Relaxed structures: P63/mmc Ru(0001) on R-3 SbI3(0001)

7 cells of Ru(0001) on 1 of SbI3(0001), with [1-540] along [1-210]; the film is strained by +4.1% and +4.1% in the plane and −1.9% along its normal. The learned potential PET-MAD placed the film on the substrate, for up to three pairs of terminations. DFT then relaxed up to 6 Å on each side of the interface, with the rest of the substrate held and the rest of the film rigid, and the same atoms of each slab alone.

The interface (I18Ru42Sb6), relaxed in r2SCAN+rVV10:
66
Lattice="7.4315 0 0 -3.7157 6.4359 0 0 0 43.2" pbc="T T F"
I 1.218 2.159 6.621
I -2.451 4.308 6.62
I 1.245 6.409 6.621
Sb 0.005 0.001 8.401
Sb 0.004 4.295 8.362
I -1.205 2.13 10.147
I 2.479 4.321 10.145
I -1.262 6.42 10.15
I 4.919 0.023 13.486
I 1.276 2.164 13.486
I 4.952 4.249 13.486
Sb 3.716 2.145 15.229
Sb 0 4.291 15.289
I -1.237 2.187 17.032
I 2.44 4.271 17.032
I -1.203 6.413 17.032
I 0.835 2.367 20.019
I 4.855 4.434 20.291
I 0.896 6.397 20.471
Sb 0.474 0.223 21.891
Sb 3.032 1.635 21.972
I -0.979 2.266 24.003
I 2.791 4.24 24.47
I -0.774 6.315 24.539
Ru 1.739 1.074 26.716
Ru -0.919 2.04 26.685
Ru 3.846 2.977 26.726
Ru 1.225 3.873 26.731
Ru -1.436 4.778 26.734
Ru 3.317 5.693 26.733
Ru 4.377 0.192 26.753
Ru 0.128 0.816 28.695
Ru 4.932 1.737 28.699
Ru 2.257 2.628 28.697
Ru -0.389 3.541 28.698
Ru 4.388 4.485 28.708
Ru 1.736 5.402 28.714
Ru -0.93 6.319 28.712
Ru 4.383 0.196 30.781
Ru 1.723 1.107 30.786
Ru -0.923 2.027 30.79
Ru 3.853 2.946 30.787
Ru 1.197 3.859 30.786
Ru -1.449 4.779 30.782
Ru 3.322 5.714 30.787
Ru 0.137 0.804 32.882
Ru 4.914 1.724 32.882
Ru 2.26 2.643 32.882
Ru -0.394 3.562 32.882
Ru 4.383 4.482 32.882
Ru 1.729 5.401 32.882
Ru -0.925 6.321 32.882
Ru 4.383 0.19 34.991
Ru 1.728 1.109 34.991
Ru -0.926 2.029 34.991
Ru 3.852 2.948 34.991
Ru 1.198 3.867 34.991
Ru -1.456 4.787 34.991
Ru 3.321 5.706 34.991
Ru 0.137 0.803 36.993
Ru 4.915 1.722 36.993
Ru 2.261 2.641 36.993
Ru -0.394 3.561 36.993
Ru 4.384 4.48 36.993
Ru 1.73 5.4 36.993
Ru -0.924 6.319 36.993

The strained slab of P63/mmc Ru(0001) alone (Ru42), relaxed in r2SCAN+rVV10:
42
Lattice="7.4315 0 0 -3.7157 6.4359 0 0 0 24" pbc="T T F"
Ru 4.173 0.284 6.877
Ru 1.518 1.204 6.877
Ru -1.136 2.123 6.877
Ru 3.642 3.043 6.877
Ru 0.988 3.962 6.877
Ru -1.666 4.882 6.877
Ru 3.111 5.801 6.877
Ru -0.072 0.899 8.857
Ru 4.706 1.819 8.857
Ru 2.051 2.738 8.857
Ru -0.603 3.657 8.857
Ru 4.175 4.577 8.857
Ru 1.521 5.496 8.857
Ru -1.133 6.416 8.857
Ru 4.173 0.283 10.942
Ru 1.519 1.202 10.942
Ru -1.135 2.122 10.942
Ru 3.642 3.041 10.942
Ru 0.988 3.961 10.942
Ru -1.666 4.88 10.942
Ru 3.111 5.799 10.942
Ru -0.069 0.897 13.035
Ru 4.708 1.816 13.035
Ru 2.054 2.736 13.035
Ru -0.6 3.655 13.035
Ru 4.178 4.574 13.035
Ru 1.524 5.494 13.035
Ru -1.131 6.413 13.035
Ru 4.177 0.282 15.143
Ru 1.523 1.202 15.143
Ru -1.131 2.121 15.143
Ru 3.646 3.041 15.143
Ru 0.992 3.96 15.143
Ru -1.662 4.879 15.143
Ru 3.115 5.799 15.143
Ru -0.068 0.895 17.145
Ru 4.709 1.815 17.145
Ru 2.055 2.734 17.145
Ru -0.599 3.653 17.145
Ru 4.178 4.573 17.145
Ru 1.524 5.492 17.145
Ru -1.13 6.412 17.145
